Relaxed structures from a DFT study of the reaction O-H* + Hf(NEtMe)4 → O-Hf(NEtMe)3* + HNEtMe (first ligand exchange) on hydroxylated wurtzite ZnO(10-10), with 3.0 terminal OH, 3.0 bridging OH and 3.0 H2O per nm²

They can include metastable forms and reference structures, such as a clean host or a free molecule. Learned potentials proposed many of the starting structures, and made any amorphous part.

A slab (C9H55HfN3O80Zn64), relaxed in r2SCAN+rVV10 with the first 88 atoms held:
212
Lattice="12.9027 0 0 0 10.3924 0 0 0 35" pbc="T T F"
H 1.854 4.167 6.003
H 8.318 4.17 6.008
H 1.847 9.373 6
H 8.319 9.37 6.008
H 6.069 4.037 6.57
H 12.515 4.037 6.569
H 6.075 9.238 6.571
H 12.517 9.236 6.568
O 1.286 4.003 6.761
O 5.088 4.026 6.765
O 7.744 4.007 6.762
O 11.533 4.026 6.764
O 1.282 9.206 6.76
O 5.092 9.226 6.764
O 7.747 9.205 6.763
O 11.533 9.224 6.76
H 4.942 3.122 7.176
H 11.389 3.121 7.174
H 4.946 8.321 7.171
H 11.388 8.32 7.169
H 1.544 2.453 7.562
H 7.999 2.456 7.565
H 1.546 7.647 7.561
H 8.002 7.651 7.565
O 4.84 1.925 8.349
O 11.291 1.925 8.347
Zn 1.596 5.087 8.326
Zn 8.048 5.091 8.327
O 4.841 7.121 8.347
O 11.292 7.121 8.347
Zn 1.595 10.286 8.326
Zn 8.048 10.287 8.33
Zn 4.858 0.016 8.387
Zn 11.307 0.016 8.384
O 1.598 1.899 8.387
O 8.049 1.902 8.39
Zn 4.857 5.212 8.388
Zn 11.308 5.212 8.388
O 1.599 7.095 8.386
O 8.051 7.097 8.39
Zn 3.285 2.573 9.286
Zn 6.37 2.577 9.334
Zn 9.738 2.574 9.288
Zn 12.822 2.575 9.333
O 3.223 4.545 9.29
O 9.675 4.546 9.292
Zn 3.287 7.769 9.285
Zn 6.372 7.772 9.333
Zn 9.739 7.77 9.288
Zn 12.823 7.772 9.332
O 3.223 9.742 9.289
O 9.676 9.742 9.292
O 0.008 4.541 9.365
O 6.46 4.542 9.366
O 0.007 9.737 9.365
O 6.46 9.737 9.367
O 3.217 1.942 11.145
O 9.669 1.943 11.146
O 3.217 7.139 11.144
O 9.669 7.139 11.147
O 0 1.941 11.18
O 6.451 1.942 11.181
Zn 0.002 5.164 11.217
Zn 3.221 5.161 11.169
Zn 6.453 5.164 11.218
Zn 9.673 5.161 11.171
O 0 7.138 11.18
O 6.451 7.138 11.181
Zn 0.001 10.359 11.217
Zn 3.221 10.357 11.169
Zn 6.452 10.36 11.218
Zn 9.673 10.357 11.171
Zn 1.617 2.58 12.08
Zn 4.825 2.575 12.082
Zn 8.068 2.58 12.08
Zn 11.278 2.576 12.082
O 1.624 4.546 12.136
O 4.824 4.545 12.131
O 8.075 4.546 12.136
O 11.277 4.545 12.131
Zn 1.617 7.776 12.079
Zn 4.826 7.771 12.081
Zn 8.068 7.777 12.08
Zn 11.279 7.772 12.082
O 1.623 9.742 12.136
O 4.824 9.74 12.131
O 8.075 9.743 12.136
O 11.276 9.74 12.132
O 8.055 7.158 13.947
O 1.6 1.961 13.951
O 4.841 1.961 13.959
O 8.052 1.965 13.954
O 11.293 1.958 13.955
Zn 1.604 5.185 13.993
Zn 4.835 5.185 13.985
Zn 8.061 5.19 13.99
Zn 11.288 5.181 13.987
O 1.6 7.155 13.952
O 4.835 7.157 13.957
O 11.293 7.153 13.952
Zn 1.607 10.385 13.988
Zn 4.834 10.381 13.982
Zn 8.066 10.389 13.987
Zn 11.296 10.378 13.984
Zn 3.214 2.589 14.875
Zn 6.451 2.578 14.912
Zn 9.673 2.586 14.879
Zn 12.9 2.578 14.915
O 3.222 4.561 14.915
O 6.451 4.555 14.925
O 9.667 4.558 14.915
O 12.899 4.553 14.926
Zn 3.21 7.771 14.889
Zn 6.452 7.785 14.891
Zn 9.673 7.776 14.879
Zn 12.9 7.768 14.919
O 0.005 9.748 14.924
O 3.22 9.746 14.904
O 9.675 9.75 14.901
O 6.452 9.764 14.92
O 3.211 1.953 16.721
O 9.666 1.957 16.725
O 3.205 7.164 16.749
O 9.664 7.156 16.725
Zn 3.283 10.378 16.745
Zn 9.766 10.384 16.745
Zn 6.39 0.001 16.774
O 0 1.942 16.783
O 6.451 1.976 16.801
Zn 3.256 5.195 16.769
Zn 6.389 5.198 16.772
Zn 9.755 5.194 16.765
Zn 12.825 5.182 16.796
O 6.458 7.165 16.759
O 12.89 7.157 16.785
Zn 12.842 10.364 16.785
Zn 1.614 2.531 17.747
Zn 4.809 2.638 17.68
Zn 11.281 2.627 17.694
O 1.606 4.51 17.684
O 8.057 4.524 17.714
O 11.276 4.53 17.741
O 4.829 4.558 17.738
Zn 8.071 7.704 17.748
Zn 4.822 7.824 17.667
Zn 11.275 7.814 17.722
O 1.624 9.683 17.708
O 4.837 9.734 17.724
O 8.072 9.717 17.675
O 11.289 9.729 17.735
Zn 8.085 2.514 17.763
Zn 1.601 7.663 17.819
H 1.598 5.138 18.509
H 8.089 5.068 18.542
H 1.655 10.242 18.525
H 8.134 10.262 18.501
H 4.703 0.488 18.819
H 4.823 5.684 18.75
H 11.221 0.53 18.898
H 11.174 5.772 19.001
O 4.823 6.596 19.25
O 4.567 1.388 19.27
O 8.436 1.43 19.321
O 11.083 1.433 19.318
O 1.915 1.465 19.328
O 1.507 6.451 19.287
O 8.339 6.67 19.348
O 10.967 6.678 19.353
H 3.585 1.421 19.467
H 10.099 1.448 19.501
H 9.97 6.671 19.491
H 3.077 8.625 19.92
H 2.164 6.56 19.983
H 6.347 9.263 19.999
H 7.914 1.6 20.109
H 1.317 1.654 20.057
H 7.839 6.984 20.119
H 4.621 3.292 20.417
H 7.973 9.288 20.669
H 6.915 3.266 20.832
H 2.696 10.09 20.816
C 3.208 9.13 20.883
C 6.907 9.226 20.942
H 3.602 4.609 21.008
H 4.271 9.348 21.013
H 6.32 0.91 21.153
Hf 5.143 6.591 21.209
C 4.436 3.941 21.276
H 8.313 5.28 21.486
N 5.64 4.691 21.637
N 6.625 7.948 21.582
C 6.543 0.055 21.793
C 6.767 3.797 21.79
H 1.597 8.082 21.833
C 2.663 8.289 22.02
H 4.077 3.318 22.107
H 8.879 3.76 22.174
C 8.059 4.48 22.186
N 3.383 7.035 22.17
H 5.642 10.255 22.381
H 7.342 0.33 22.484
H 6.52 3.017 22.527
H 8.369 7.74 22.781
H 1.723 5.915 22.863
C 7.276 7.793 22.876
H 2.705 8.865 22.96
H 7.996 4.898 23.191
C 2.743 6.194 23.167
H 3.31 5.278 23.336
H 6.953 6.861 23.354
H 7.03 8.607 23.566
H 2.666 6.715 24.132

A slab (H32O80Zn64), relaxed in r2SCAN+rVV10 with the first 88 atoms held:
176
Lattice="12.9027 0 0 0 10.3924 0 0 0 32.5" pbc="T T F"
H 1.854 4.167 6.003
H 8.318 4.17 6.008
H 1.847 9.373 6
H 8.319 9.37 6.008
H 6.069 4.037 6.57
H 12.515 4.037 6.569
H 6.075 9.238 6.571
H 12.517 9.236 6.568
O 1.286 4.003 6.761
O 5.088 4.026 6.765
O 7.744 4.007 6.762
O 11.533 4.026 6.764
O 1.282 9.206 6.76
O 5.092 9.226 6.764
O 7.747 9.205 6.763
O 11.533 9.224 6.76
H 4.942 3.122 7.176
H 11.389 3.121 7.174
H 4.946 8.321 7.171
H 11.388 8.32 7.169
H 1.544 2.453 7.562
H 7.999 2.456 7.565
H 1.546 7.647 7.561
H 8.002 7.651 7.565
O 4.84 1.925 8.349
O 11.291 1.925 8.347
Zn 1.596 5.087 8.326
Zn 8.048 5.091 8.327
O 4.841 7.121 8.347
O 11.292 7.121 8.347
Zn 1.595 10.286 8.326
Zn 8.048 10.287 8.33
Zn 4.858 0.016 8.388
Zn 11.307 0.016 8.384
O 1.598 1.899 8.387
O 8.049 1.902 8.389
Zn 4.857 5.212 8.388
Zn 11.308 5.212 8.388
O 1.599 7.095 8.386
O 8.051 7.097 8.39
Zn 3.285 2.573 9.286
Zn 6.37 2.577 9.334
Zn 9.738 2.574 9.289
Zn 12.822 2.575 9.333
O 3.223 4.545 9.29
O 9.675 4.546 9.292
Zn 3.287 7.769 9.285
Zn 6.372 7.772 9.333
Zn 9.739 7.77 9.288
Zn 12.823 7.772 9.332
O 3.223 9.742 9.289
O 9.676 9.742 9.292
O 0.008 4.541 9.365
O 6.46 4.542 9.366
O 0.007 9.737 9.365
O 6.46 9.737 9.367
O 3.217 1.942 11.145
O 9.669 1.943 11.146
O 3.217 7.139 11.144
O 9.669 7.139 11.147
O 0 1.941 11.18
O 6.451 1.942 11.181
Zn 0.002 5.164 11.217
Zn 3.221 5.161 11.169
Zn 6.453 5.164 11.218
Zn 9.673 5.161 11.171
O 0 7.138 11.18
O 6.451 7.138 11.181
Zn 0.001 10.359 11.217
Zn 3.221 10.357 11.169
Zn 6.452 10.36 11.218
Zn 9.673 10.357 11.171
Zn 1.617 2.58 12.08
Zn 4.825 2.575 12.082
Zn 8.068 2.58 12.08
Zn 11.278 2.576 12.082
O 1.624 4.546 12.136
O 4.824 4.545 12.131
O 8.075 4.546 12.136
O 11.277 4.545 12.132
Zn 1.617 7.776 12.079
Zn 4.826 7.771 12.081
Zn 8.068 7.777 12.08
Zn 11.279 7.772 12.082
O 1.623 9.742 12.136
O 4.824 9.74 12.131
O 8.075 9.743 12.136
O 11.276 9.74 12.132
O 1.598 1.963 13.952
O 4.842 1.959 13.956
O 8.049 1.963 13.952
O 11.294 1.959 13.956
Zn 1.608 5.19 13.989
Zn 4.84 5.183 13.984
Zn 8.059 5.19 13.99
Zn 11.292 5.183 13.984
O 1.598 7.159 13.951
O 4.842 7.155 13.956
O 8.049 7.159 13.952
O 11.294 7.156 13.956
Zn 1.609 10.387 13.989
Zn 4.841 10.379 13.984
Zn 8.059 10.387 13.99
Zn 11.293 10.379 13.985
Zn 3.217 2.583 14.876
Zn 6.449 2.58 14.915
Zn 9.669 2.583 14.876
Zn 12.9 2.58 14.916
O 0.002 4.558 14.928
O 3.221 4.556 14.903
O 6.453 4.558 14.928
O 9.673 4.555 14.902
Zn 3.217 7.779 14.876
Zn 6.448 7.776 14.915
Zn 9.668 7.779 14.875
Zn 12.901 7.777 14.916
O 0.003 9.754 14.928
O 3.221 9.752 14.903
O 6.453 9.754 14.927
O 9.673 9.752 14.903
O 3.21 1.959 16.724
O 9.661 1.959 16.723
Zn 3.3 5.19 16.749
Zn 9.751 5.19 16.748
O 3.21 7.155 16.723
O 9.662 7.155 16.723
Zn 3.299 10.386 16.749
Zn 9.751 10.386 16.749
O 6.446 1.964 16.792
O 12.897 1.964 16.793
Zn 6.383 5.187 16.787
Zn 12.835 5.187 16.787
O 6.446 7.16 16.792
O 12.898 7.16 16.793
Zn 6.383 10.383 16.786
Zn 12.834 10.384 16.787
Zn 4.814 2.632 17.698
Zn 11.265 2.633 17.699
O 1.619 4.514 17.692
O 4.832 4.541 17.733
O 8.07 4.514 17.691
O 11.283 4.541 17.733
Zn 4.814 7.828 17.699
Zn 11.266 7.828 17.699
O 1.619 9.71 17.691
O 4.832 9.737 17.733
O 8.07 9.71 17.692
O 11.283 9.737 17.733
Zn 1.62 2.507 17.76
Zn 8.072 2.508 17.759
Zn 1.621 7.704 17.759
Zn 8.072 7.704 17.759
H 1.669 5.07 18.515
H 8.121 5.072 18.514
H 1.669 10.266 18.515
H 8.12 10.267 18.515
H 4.731 0.542 18.911
H 11.182 0.542 18.911
H 4.731 5.738 18.911
H 11.182 5.739 18.911
O 1.927 1.42 19.322
O 4.585 1.446 19.321
O 8.379 1.423 19.322
O 11.036 1.445 19.321
O 1.929 6.62 19.323
O 4.584 6.642 19.321
O 8.378 6.618 19.322
O 11.036 6.642 19.322
H 3.604 1.457 19.517
H 10.053 1.456 19.515
H 3.602 6.653 19.515
H 10.054 6.653 19.516
H 1.353 1.581 20.076
H 7.808 1.584 20.077
H 1.357 6.781 20.078
H 7.804 6.778 20.075

A slab (C12H64HfN4O80Zn64), relaxed in r2SCAN+rVV10 with the first 88 atoms held:
225
Lattice="12.9027 0 0 0 10.3924 0 0 0 32.5" pbc="T T F"
H 1.854 4.167 6.003
H 8.318 4.17 6.008
H 1.847 9.373 6
H 8.319 9.37 6.008
H 6.069 4.037 6.57
H 12.515 4.037 6.569
H 6.075 9.238 6.571
H 12.517 9.236 6.568
O 1.286 4.003 6.761
O 5.088 4.026 6.765
O 7.744 4.007 6.762
O 11.533 4.026 6.764
O 1.282 9.206 6.76
O 5.092 9.226 6.764
O 7.747 9.205 6.763
O 11.533 9.224 6.76
H 4.942 3.122 7.176
H 11.389 3.121 7.174
H 4.946 8.321 7.171
H 11.388 8.32 7.169
H 1.544 2.453 7.562
H 7.999 2.456 7.565
H 1.546 7.647 7.561
H 8.002 7.651 7.565
O 4.84 1.925 8.349
O 11.291 1.925 8.347
Zn 1.596 5.087 8.326
Zn 8.048 5.091 8.327
O 4.841 7.121 8.347
O 11.292 7.121 8.347
Zn 1.595 10.286 8.326
Zn 8.048 10.287 8.33
Zn 4.858 0.016 8.388
Zn 11.307 0.016 8.384
O 1.598 1.899 8.387
O 8.049 1.902 8.389
Zn 4.857 5.212 8.388
Zn 11.308 5.212 8.388
O 1.599 7.095 8.386
O 8.051 7.097 8.39
Zn 3.285 2.573 9.286
Zn 6.37 2.577 9.334
Zn 9.738 2.574 9.289
Zn 12.822 2.575 9.333
O 3.223 4.545 9.29
O 9.675 4.546 9.292
Zn 3.287 7.769 9.285
Zn 6.372 7.772 9.333
Zn 9.739 7.77 9.288
Zn 12.823 7.772 9.332
O 3.223 9.742 9.289
O 9.676 9.742 9.292
O 0.008 4.541 9.365
O 6.46 4.542 9.366
O 0.007 9.737 9.365
O 6.46 9.737 9.367
O 3.217 1.942 11.145
O 9.669 1.943 11.146
O 3.217 7.139 11.144
O 9.669 7.139 11.147
O 0 1.941 11.18
O 6.451 1.942 11.181
Zn 0.002 5.164 11.217
Zn 3.221 5.161 11.169
Zn 6.453 5.164 11.218
Zn 9.673 5.161 11.171
O 0 7.138 11.18
O 6.451 7.138 11.181
Zn 0.001 10.359 11.217
Zn 3.221 10.357 11.169
Zn 6.452 10.36 11.218
Zn 9.673 10.357 11.171
Zn 1.617 2.58 12.08
Zn 4.825 2.575 12.082
Zn 8.068 2.58 12.08
Zn 11.278 2.576 12.082
O 1.624 4.546 12.136
O 4.824 4.545 12.131
O 8.075 4.546 12.136
O 11.277 4.545 12.132
Zn 1.617 7.776 12.079
Zn 4.826 7.771 12.081
Zn 8.068 7.777 12.08
Zn 11.279 7.772 12.082
O 1.623 9.742 12.136
O 4.824 9.74 12.131
O 8.075 9.743 12.136
O 11.276 9.74 12.132
O 8.049 7.153 13.941
O 1.606 1.965 13.956
O 4.838 1.966 13.959
O 8.049 1.965 13.952
O 11.293 1.961 13.956
Zn 1.619 5.191 13.994
Zn 4.829 5.173 13.999
Zn 8.047 5.186 13.993
Zn 11.293 5.184 13.983
O 4.831 7.145 13.956
O 1.615 7.159 13.957
O 11.294 7.154 13.952
Zn 1.619 10.384 13.988
Zn 4.841 10.384 13.979
Zn 8.059 10.39 13.985
Zn 11.287 10.382 13.978
Zn -0.001 2.582 14.904
Zn 3.22 2.608 14.881
Zn 6.449 2.583 14.92
Zn 9.666 2.583 14.874
O 0.006 4.558 14.931
O 6.448 4.556 14.937
O 9.673 4.553 14.895
Zn 0.005 7.776 14.894
Zn 3.23 7.754 14.921
Zn 6.443 7.773 14.9
Zn 9.661 7.78 14.859
O 3.229 9.729 14.886
O -0.001 9.753 14.906
O 6.454 9.752 14.91
O 9.671 9.753 14.901
O 3.21 4.58 14.963
Zn 9.741 0.002 16.743
O 3.219 1.95 16.716
O 9.663 1.966 16.725
Zn 9.736 5.186 16.737
O 9.662 7.15 16.703
Zn 3.327 10.374 16.719
Zn 12.822 0 16.756
O 6.464 1.939 16.786
O 12.883 1.975 16.786
Zn 3.308 5.198 16.842
Zn 6.358 5.205 16.807
Zn 12.831 5.187 16.781
O 0.001 7.152 16.769
O 3.218 7.158 16.799
O 6.46 7.167 16.755
Zn 6.399 10.358 16.772
Zn 11.258 7.845 17.631
O 1.622 9.747 17.605
Zn 1.624 2.456 17.732
Zn 4.834 2.604 17.689
Zn 11.259 2.637 17.705
O 4.839 4.495 17.74
O 8.068 4.516 17.69
O 11.277 4.55 17.739
Zn 1.632 7.748 17.724
O 4.844 9.738 17.724
O 8.08 9.696 17.693
O 11.283 9.748 17.722
Zn 8.069 2.512 17.759
O 1.586 4.497 17.766
Zn 8.063 7.676 17.751
Zn 4.866 7.815 17.822
H 1.67 10.299 18.44
H 8.139 5.076 18.509
H 8.123 10.241 18.519
H 1.525 4.828 18.684
H 4.751 0.499 18.85
H 11.176 5.723 18.825
H 11.176 0.531 18.894
H 4.926 5.864 19.111
O 1.932 1.317 19.277
O 4.604 1.394 19.306
O 8.392 1.438 19.332
O 11.026 1.432 19.317
O 8.429 6.626 19.325
O 11.078 6.634 19.264
O 4.962 6.788 19.42
H 3.623 1.394 19.484
H 10.038 1.444 19.502
H 10.107 6.673 19.513
H 0.238 7.202 19.545
O 1.207 7.278 19.559
H 0.178 3.275 19.903
H 3.004 3.742 19.852
H 1.332 1.463 20.014
H 7.742 6.723 19.992
H 7.825 1.608 20.088
H 2.775 9.183 20.18
H 3.984 7.212 20.548
H 11.497 8.741 20.745
H 0.275 9.25 20.679
H 4.44 9.414 20.707
C 2.754 4.141 20.846
C 0.369 3.626 20.934
N 1.395 4.642 20.962
H 3.485 4.948 21.021
C 3.443 9.1 21.04
H 11.647 5.046 21.053
H 11.178 3.372 21.375
N 3.513 7.661 21.408
C 12.381 8.957 21.371
H 0.707 2.737 21.5
C 11.963 4.114 21.527
H 11.861 0.633 21.643
H 2.971 3.349 21.58
Hf 1.524 6.585 21.62
H 2.856 0.625 21.795
N 12.8 7.746 22.079
H 5.45 7.938 22.211
C 2.958 9.995 22.163
C 12.048 10.149 22.266
C 4.511 7.44 22.474
H 1.983 9.666 22.53
H 12.07 4.292 22.599
H 4.698 6.372 22.574
H 10.828 7.17 22.585
H 11.151 9.974 22.861
H 3.654 10.014 23.003
H 12.866 10.376 22.954
C 11.81 7.331 23.057
H 1.644 3.952 23.378
H 4.158 7.813 23.433
H 12.114 6.396 23.527
N 1.837 6.012 23.587
H 4.071 4.326 23.777
H 11.674 8.071 23.856
C 1.96 4.672 24.137
H 1.679 8.009 24.228
C 3.365 4.301 24.611
C 1.86 7.012 24.64
H 3.376 3.293 25.032
H 1.262 4.559 24.984
H 2.816 7.048 25.183
H 3.728 4.984 25.381
H 1.075 6.821 25.388

A slab (C12H64HfN4O80Zn64), relaxed in r2SCAN+rVV10 with the first 88 atoms held:
225
Lattice="12.9027 0 0 0 10.3924 0 0 0 32.5" pbc="T T F"
H 1.854 4.167 6.003
H 8.318 4.17 6.008
H 1.847 9.373 6
H 8.319 9.37 6.008
H 6.069 4.037 6.57
H 12.515 4.037 6.569
H 6.075 9.238 6.571
H 12.517 9.236 6.568
O 1.286 4.003 6.761
O 5.088 4.026 6.765
O 7.744 4.007 6.762
O 11.533 4.026 6.764
O 1.282 9.206 6.76
O 5.092 9.226 6.764
O 7.747 9.205 6.763
O 11.533 9.224 6.76
H 4.942 3.122 7.176
H 11.389 3.121 7.174
H 4.946 8.321 7.171
H 11.388 8.32 7.169
H 1.544 2.453 7.562
H 7.999 2.456 7.565
H 1.546 7.647 7.561
H 8.002 7.651 7.565
O 4.84 1.925 8.349
O 11.291 1.925 8.347
Zn 1.596 5.087 8.326
Zn 8.048 5.091 8.327
O 4.841 7.121 8.347
O 11.292 7.121 8.347
Zn 1.595 10.286 8.326
Zn 8.048 10.287 8.33
Zn 4.858 0.016 8.388
Zn 11.307 0.016 8.384
O 1.598 1.899 8.387
O 8.049 1.902 8.389
Zn 4.857 5.212 8.388
Zn 11.308 5.212 8.388
O 1.599 7.095 8.386
O 8.051 7.097 8.39
Zn 3.285 2.573 9.286
Zn 6.37 2.577 9.334
Zn 9.738 2.574 9.289
Zn 12.822 2.575 9.333
O 3.223 4.545 9.29
O 9.675 4.546 9.292
Zn 3.287 7.769 9.285
Zn 6.372 7.772 9.333
Zn 9.739 7.77 9.288
Zn 12.823 7.772 9.332
O 3.223 9.742 9.289
O 9.676 9.742 9.292
O 0.008 4.541 9.365
O 6.46 4.542 9.366
O 0.007 9.737 9.365
O 6.46 9.737 9.367
O 3.217 1.942 11.145
O 9.669 1.943 11.146
O 3.217 7.139 11.144
O 9.669 7.139 11.147
O 0 1.941 11.18
O 6.451 1.942 11.181
Zn 0.002 5.164 11.217
Zn 3.221 5.161 11.169
Zn 6.453 5.164 11.218
Zn 9.673 5.161 11.171
O 0 7.138 11.18
O 6.451 7.138 11.181
Zn 0.001 10.359 11.217
Zn 3.221 10.357 11.169
Zn 6.452 10.36 11.218
Zn 9.673 10.357 11.171
Zn 1.617 2.58 12.08
Zn 4.825 2.575 12.082
Zn 8.068 2.58 12.08
Zn 11.278 2.576 12.082
O 1.624 4.546 12.136
O 4.824 4.545 12.131
O 8.075 4.546 12.136
O 11.277 4.545 12.132
Zn 1.617 7.776 12.079
Zn 4.826 7.771 12.081
Zn 8.068 7.777 12.08
Zn 11.279 7.772 12.082
O 1.623 9.742 12.136
O 4.824 9.74 12.131
O 8.075 9.743 12.136
O 11.276 9.74 12.132
O 8.054 7.153 13.941
O 1.604 1.963 13.954
O 4.835 1.968 13.961
O 8.043 1.966 13.953
O 11.287 1.959 13.953
Zn 1.621 5.193 13.994
Zn 4.832 5.175 13.997
Zn 8.048 5.186 13.993
Zn 11.296 5.182 13.984
O 4.832 7.147 13.954
O 1.616 7.16 13.96
O 11.297 7.152 13.954
Zn 1.614 10.383 13.988
Zn 4.84 10.387 13.978
Zn 8.059 10.391 13.985
Zn 11.283 10.38 13.979
Zn 3.216 2.607 14.881
Zn 6.446 2.585 14.924
Zn 9.662 2.581 14.875
Zn 12.897 2.583 14.895
O 0.01 4.559 14.935
O 6.448 4.558 14.938
O 9.674 4.551 14.893
Zn 0.005 7.77 14.905
Zn 3.232 7.756 14.921
Zn 6.447 7.778 14.893
Zn 9.665 7.778 14.864
O 3.228 9.731 14.882
O 12.898 9.747 14.901
O 6.453 9.758 14.912
O 9.669 9.751 14.902
O 3.214 4.58 14.961
O 3.205 1.956 16.721
O 9.652 1.957 16.723
Zn 9.737 5.186 16.734
O 6.465 7.171 16.744
O 9.669 7.15 16.71
Zn 3.312 10.377 16.713
Zn 9.739 10.384 16.748
O 6.451 1.949 16.795
O 12.869 1.966 16.769
Zn 3.326 5.203 16.836
Zn 6.363 5.21 16.807
Zn 12.839 5.184 16.79
O 0.007 7.147 16.784
O 3.235 7.162 16.8
Zn 6.397 10.369 16.772
Zn 12.814 10.381 16.751
O 1.614 9.73 17.591
Zn 1.601 2.456 17.723
Zn 4.817 2.619 17.692
Zn 11.251 2.629 17.693
O 8.071 4.517 17.688
O 11.279 4.54 17.728
Zn 1.644 7.739 17.733
Zn 11.264 7.829 17.66
O 8.073 9.696 17.694
O 11.28 9.736 17.727
O 4.836 9.76 17.72
Zn 8.064 2.516 17.762
O 1.609 4.494 17.77
O 4.847 4.51 17.757
Zn 8.063 7.676 17.751
Zn 4.878 7.835 17.81
H 1.632 10.295 18.425
H 8.139 5.088 18.505
H 8.119 10.242 18.52
H 1.595 4.851 18.677
H 4.709 0.502 18.831
H 11.168 5.695 18.833
H 11.184 0.533 18.898
H 5.01 5.925 19.123
O 1.807 1.274 19.254
O 4.545 1.394 19.299
O 8.395 1.437 19.331
O 11.036 1.435 19.316
O 8.402 6.612 19.322
O 11.066 6.601 19.281
O 5.056 6.849 19.427
H 3.57 1.38 19.474
H 10.049 1.448 19.505
H 10.096 6.64 19.523
H 0.335 7.18 19.612
O 1.304 7.227 19.574
H 1.179 1.417 19.969
H 0.086 3.572 19.965
H 7.682 6.705 19.956
H 7.842 1.611 20.097
H 2.61 3.27 20.134
H 2.821 9.2 20.129
H 4.085 7.3 20.602
H 11.513 8.7 20.644
H 0.274 9.267 20.67
H 4.457 9.539 20.688
H 4.145 5.13 20.828
C 0.159 4.059 20.954
H 12.256 4.797 20.995
C 3.47 9.186 21.008
C 2.531 3.718 21.134
N 1.45 4.679 21.168
C 12.365 8.909 21.315
H 4.659 3.556 21.404
N 3.606 7.769 21.438
C 3.876 4.31 21.502
H 11.737 0.543 21.693
H 2.798 0.711 21.684
H 12.85 3.281 21.705
Hf 1.64 6.648 21.694
H 2.303 2.875 21.814
N 12.8 7.682 21.971
C 2.911 10.095 22.084
H 10.835 6.96 22.262
H 5.504 8.216 22.26
C 11.957 10.032 22.266
H 1.928 9.756 22.416
H 3.881 4.675 22.53
C 4.601 7.655 22.525
H 4.869 6.611 22.66
C 11.771 7.113 22.823
H 11.06 9.775 22.831
H 3.566 10.155 22.954
H 12.751 10.256 22.983
H 12.09 6.142 23.21
H 4.203 8.031 23.465
H 1.936 4.231 23.695
N 1.886 6.308 23.725
H 11.54 7.744 23.691
H 1.481 8.33 24.128
C 1.973 5.04 24.43
H 4.129 5.018 24.726
C 1.757 7.414 24.657
H 1.082 4.916 25.071
H 2.678 7.622 25.219
C 3.214 4.87 25.306
H 0.966 7.218 25.399
H 3.243 3.867 25.736
H 3.226 5.583 26.132
